Relaxed crystal structures

MgAlSiN3 (Cc), relaxed in r2SCAN:
{"group": "Cc", "cell": {"a": 9.44, "b": 5.443, "c": 5.77, "beta": 121.71}, "sites": [["Mg", "4a", 0, 0.0885, 0], ["Al", "4a", 0.1687, 0.4252, 0.5104], ["Si", "4a", 0.339, 0.0854, -0.0041], ["N", "4a", 0.0321, 0.4471, 0.1272], ["N", "4a", 0.2298, 0.084, 0.6229], ["N", "4a", 0.3522, 0.3865, 0.0878]]}
